Relaxed structures from a DFT study of HI adsorbed on Al/Ni-terminated NiAl(110)

They can include metastable forms and reference structures, such as a clean host or a free molecule. Learned potentials proposed many of the starting structures, and made any amorphous part.

A slab (Al32HINi32), relaxed in rev-vdW-DF2 with the first 32 atoms held:
66
Lattice="9.9787 0 0 -3.3262 9.408 0 0 0 25" pbc="T T F"
Ni 0 0 6
Al 2.495 0 6
Ni 4.989 0 6
Al 7.484 0 6
Al -0.832 2.352 6
Ni 1.663 2.352 6
Al 4.158 2.352 6
Ni 6.652 2.352 6
Ni -1.663 4.704 6
Al 0.832 4.704 6
Ni 3.326 4.704 6
Al 5.821 4.704 6
Al -2.495 7.056 6
Ni 0 7.056 6
Al 2.495 7.056 6
Ni 4.989 7.056 6
Al 0.832 1.176 8.037
Ni 3.326 1.176 8.037
Al 5.821 1.176 8.037
Ni 8.316 1.176 8.037
Ni 0 3.528 8.037
Al 2.495 3.528 8.037
Ni 4.989 3.528 8.037
Al 7.484 3.528 8.037
Al -0.832 5.88 8.037
Ni 1.663 5.88 8.037
Al 4.158 5.88 8.037
Ni 6.653 5.88 8.037
Ni -1.663 8.232 8.037
Al 0.832 8.232 8.037
Ni 3.326 8.232 8.037
Al 5.821 8.232 8.037
Al 2.5 0.009 10.038
Ni 4.986 0.003 10.036
Ni 6.649 2.334 10.026
Ni 1.655 2.352 10.034
Al 9.134 2.357 10.04
Al 0.833 4.708 10.04
Ni 3.316 4.698 10.025
Al 2.505 7.053 10.042
Al 4.158 9.406 10.041
Al 4.15 2.346 10.062
Al 5.815 4.691 10.074
Ni 8.306 4.718 10.067
Ni 5.01 7.047 10.059
Al -2.488 7.062 10.09
Ni -0.015 7.084 10.076
Ni -3.298 9.407 10.067
Ni 3.323 1.154 12.023
Ni 8.297 1.178 11.975
Ni -0.008 3.54 11.965
Ni 4.956 3.482 11.992
Ni 6.61 5.84 12.015
Ni 1.68 5.868 11.97
Ni 3.345 8.227 11.974
Al 0.774 1.249 12.127
Al 7.463 3.498 12.139
Al -0.773 5.851 12.118
Al 4.139 5.854 12.149
Al 0.918 8.211 12.129
Ni -1.581 8.338 12.058
Al 5.781 8.268 12.106
Al 5.82 1.166 12.178
Al 2.487 3.527 12.169
H 2.261 0.273 12.961
I -2.422 6.942 14.264

A slab (Al32HINi32), relaxed in rev-vdW-DF2 with the first 32 atoms held:
66
Lattice="9.9787 0 0 -3.3262 9.408 0 0 0 25" pbc="T T F"
Ni 0 0 6
Al 2.495 0 6
Ni 4.989 0 6
Al 7.484 0 6
Al -0.832 2.352 6
Ni 1.663 2.352 6
Al 4.158 2.352 6
Ni 6.652 2.352 6
Ni -1.663 4.704 6
Al 0.832 4.704 6
Ni 3.326 4.704 6
Al 5.821 4.704 6
Al -2.495 7.056 6
Ni 0 7.056 6
Al 2.495 7.056 6
Ni 4.989 7.056 6
Al 0.832 1.176 8.037
Ni 3.326 1.176 8.037
Al 5.821 1.176 8.037
Ni 8.316 1.176 8.037
Ni 0 3.528 8.037
Al 2.495 3.528 8.037
Ni 4.989 3.528 8.037
Al 7.484 3.528 8.037
Al -0.832 5.88 8.037
Ni 1.663 5.88 8.037
Al 4.158 5.88 8.037
Ni 6.653 5.88 8.037
Ni -1.663 8.232 8.037
Al 0.832 8.232 8.037
Ni 3.326 8.232 8.037
Al 5.821 8.232 8.037
Ni 0 0 10.028
Ni 4.989 0 10.029
Ni 1.663 2.352 10.028
Ni 6.653 2.352 10.029
Ni -1.663 4.704 10.029
Ni 3.327 4.704 10.029
Ni 0 7.056 10.029
Ni 4.989 7.056 10.029
Al 2.495 0 10.059
Al 7.484 0 10.057
Al -0.83 2.351 10.058
Al 4.159 2.353 10.061
Al 0.832 4.704 10.057
Al 5.821 4.704 10.058
Al -2.495 7.055 10.061
Al 2.493 7.057 10.058
Ni 3.326 1.176 11.982
Ni 8.316 1.173 11.98
Ni 0.003 3.528 11.98
Ni 4.993 3.534 11.986
Ni 1.66 5.88 11.98
Ni 6.648 5.874 11.986
Ni -1.663 8.232 11.982
Ni 3.326 8.235 11.98
Al 0.832 1.176 12.162
Al 5.821 1.175 12.16
Al 2.494 3.528 12.159
Al 7.493 3.522 12.155
Al -0.831 5.88 12.159
Al 4.148 5.887 12.156
Al 0.831 8.232 12.162
Al 5.821 8.233 12.16
I 5.815 4.702 15.231
H 5.814 4.705 16.892

A slab (Al32HINi32), relaxed in rev-vdW-DF2 with the first 32 atoms held:
66
Lattice="9.9787 0 0 -3.3262 9.408 0 0 0 25" pbc="T T F"
Ni 0 0 6
Al 2.495 0 6
Ni 4.989 0 6
Al 7.484 0 6
Al -0.832 2.352 6
Ni 1.663 2.352 6
Al 4.158 2.352 6
Ni 6.652 2.352 6
Ni -1.663 4.704 6
Al 0.832 4.704 6
Ni 3.326 4.704 6
Al 5.821 4.704 6
Al -2.495 7.056 6
Ni 0 7.056 6
Al 2.495 7.056 6
Ni 4.989 7.056 6
Al 0.832 1.176 8.037
Ni 3.326 1.176 8.037
Al 5.821 1.176 8.037
Ni 8.316 1.176 8.037
Ni 0 3.528 8.037
Al 2.495 3.528 8.037
Ni 4.989 3.528 8.037
Al 7.484 3.528 8.037
Al -0.832 5.88 8.037
Ni 1.663 5.88 8.037
Al 4.158 5.88 8.037
Ni 6.653 5.88 8.037
Ni -1.663 8.232 8.037
Al 0.832 8.232 8.037
Ni 3.326 8.232 8.037
Al 5.821 8.232 8.037
Ni 4.987 0.002 10.031
Ni 6.651 2.349 10.027
Ni 1.658 2.356 10.031
Ni -1.658 4.701 10.032
Ni 3.328 4.707 10.027
Ni 0.002 7.059 10.027
Ni 4.992 7.054 10.031
Ni 6.65 9.406 10.027
Al 2.494 0.001 10.057
Al 4.157 2.353 10.057
Al 9.146 2.35 10.066
Al 0.833 4.706 10.064
Al 5.822 4.703 10.057
Al -2.494 7.056 10.057
Al 2.497 7.059 10.056
Al 4.156 9.405 10.056
Ni 3.324 1.177 11.979
Ni 8.307 1.164 11.976
Ni 0.002 3.532 12.023
Ni 4.989 3.528 11.98
Ni 1.671 5.891 11.976
Ni 6.654 5.878 11.978
Ni -1.663 8.233 11.98
Ni 3.326 8.232 11.983
Al 0.832 1.166 12.151
Al 5.818 1.175 12.168
Al 2.505 3.53 12.152
Al 7.473 3.525 12.15
Al -0.833 5.892 12.151
Al 4.161 5.88 12.168
Al 0.831 8.235 12.168
Al 5.821 8.229 12.168
H -0.001 3.554 13.806
I -0.077 3.518 15.577

A slab (Al32HINi32), relaxed in rev-vdW-DF2 with the first 32 atoms held:
66
Lattice="9.9787 0 0 -3.3262 9.408 0 0 0 25" pbc="T T F"
Ni 0 0 6
Al 2.495 0 6
Ni 4.989 0 6
Al 7.484 0 6
Al -0.832 2.352 6
Ni 1.663 2.352 6
Al 4.158 2.352 6
Ni 6.652 2.352 6
Ni -1.663 4.704 6
Al 0.832 4.704 6
Ni 3.326 4.704 6
Al 5.821 4.704 6
Al -2.495 7.056 6
Ni 0 7.056 6
Al 2.495 7.056 6
Ni 4.989 7.056 6
Al 0.832 1.176 8.037
Ni 3.326 1.176 8.037
Al 5.821 1.176 8.037
Ni 8.316 1.176 8.037
Ni 0 3.528 8.037
Al 2.495 3.528 8.037
Ni 4.989 3.528 8.037
Al 7.484 3.528 8.037
Al -0.832 5.88 8.037
Ni 1.663 5.88 8.037
Al 4.158 5.88 8.037
Ni 6.653 5.88 8.037
Ni -1.663 8.232 8.037
Al 0.832 8.232 8.037
Ni 3.326 8.232 8.037
Al 5.821 8.232 8.037
Ni 0 0 10.029
Ni 4.989 0 10.029
Ni 1.663 2.352 10.029
Ni 6.652 2.352 10.028
Ni -1.663 4.704 10.028
Ni 3.326 4.704 10.028
Ni 0 7.056 10.029
Ni 4.989 7.056 10.028
Al 2.495 0 10.058
Al 7.484 0 10.057
Al 4.157 2.351 10.061
Al 9.146 2.353 10.058
Al 0.832 4.704 10.057
Al 5.821 4.704 10.059
Al -2.494 7.057 10.061
Al 2.496 7.055 10.058
Ni 3.322 1.17 11.986
Ni 8.313 1.176 11.98
Ni -0.001 3.53 11.98
Ni 4.989 3.527 11.982
Ni 1.664 5.877 11.98
Ni 6.653 5.88 11.982
Ni -1.659 8.238 11.986
Ni 3.329 8.232 11.98
Al 0.823 1.182 12.156
Al 5.821 1.176 12.16
Al 2.495 3.529 12.16
Al 7.483 3.528 12.162
Al -0.832 5.879 12.159
Al 4.158 5.88 12.162
Al 0.841 8.226 12.156
Al 5.82 8.232 12.159
I -0.85 9.387 15.238
H -0.861 9.376 16.898

A slab (Al32HINi32), relaxed in rev-vdW-DF2 with the first 32 atoms held:
66
Lattice="9.9787 0 0 -3.3262 9.408 0 0 0 25" pbc="T T F"
Ni 0 0 6
Al 2.495 0 6
Ni 4.989 0 6
Al 7.484 0 6
Al -0.832 2.352 6
Ni 1.663 2.352 6
Al 4.158 2.352 6
Ni 6.652 2.352 6
Ni -1.663 4.704 6
Al 0.832 4.704 6
Ni 3.326 4.704 6
Al 5.821 4.704 6
Al -2.495 7.056 6
Ni 0 7.056 6
Al 2.495 7.056 6
Ni 4.989 7.056 6
Al 0.832 1.176 8.037
Ni 3.326 1.176 8.037
Al 5.821 1.176 8.037
Ni 8.316 1.176 8.037
Ni 0 3.528 8.037
Al 2.495 3.528 8.037
Ni 4.989 3.528 8.037
Al 7.484 3.528 8.037
Al -0.832 5.88 8.037
Ni 1.663 5.88 8.037
Al 4.158 5.88 8.037
Ni 6.653 5.88 8.037
Ni -1.663 8.232 8.037
Al 0.832 8.232 8.037
Ni 3.326 8.232 8.037
Al 5.821 8.232 8.037
Ni 0 0 10.029
Ni 4.989 0 10.028
Ni 1.663 2.352 10.028
Ni 6.652 2.352 10.028
Ni -1.663 4.704 10.029
Ni 3.326 4.704 10.028
Ni 0 7.056 10.029
Ni 4.99 7.056 10.029
Al 2.494 -0.001 10.061
Al 7.483 0.001 10.058
Al -0.832 2.352 10.057
Al 4.158 2.352 10.059
Al 0.833 4.703 10.058
Al 5.822 4.705 10.061
Al -2.495 7.056 10.058
Al 2.495 7.056 10.057
Ni 3.326 1.176 11.982
Ni 8.315 1.179 11.98
Ni 0.001 3.525 11.98
Ni 4.99 3.528 11.982
Ni 1.666 5.88 11.98
Ni 6.657 5.886 11.986
Ni -1.667 8.227 11.986
Ni 3.324 8.232 11.98
Al 0.832 1.177 12.16
Al 5.82 1.176 12.162
Al 2.495 3.528 12.162
Al 7.484 3.527 12.159
Al -0.822 5.873 12.155
Al 4.157 5.88 12.159
Al 0.832 8.232 12.16
Al 5.812 8.238 12.155
I 7.482 7.053 15.234
H 7.48 7.049 16.895
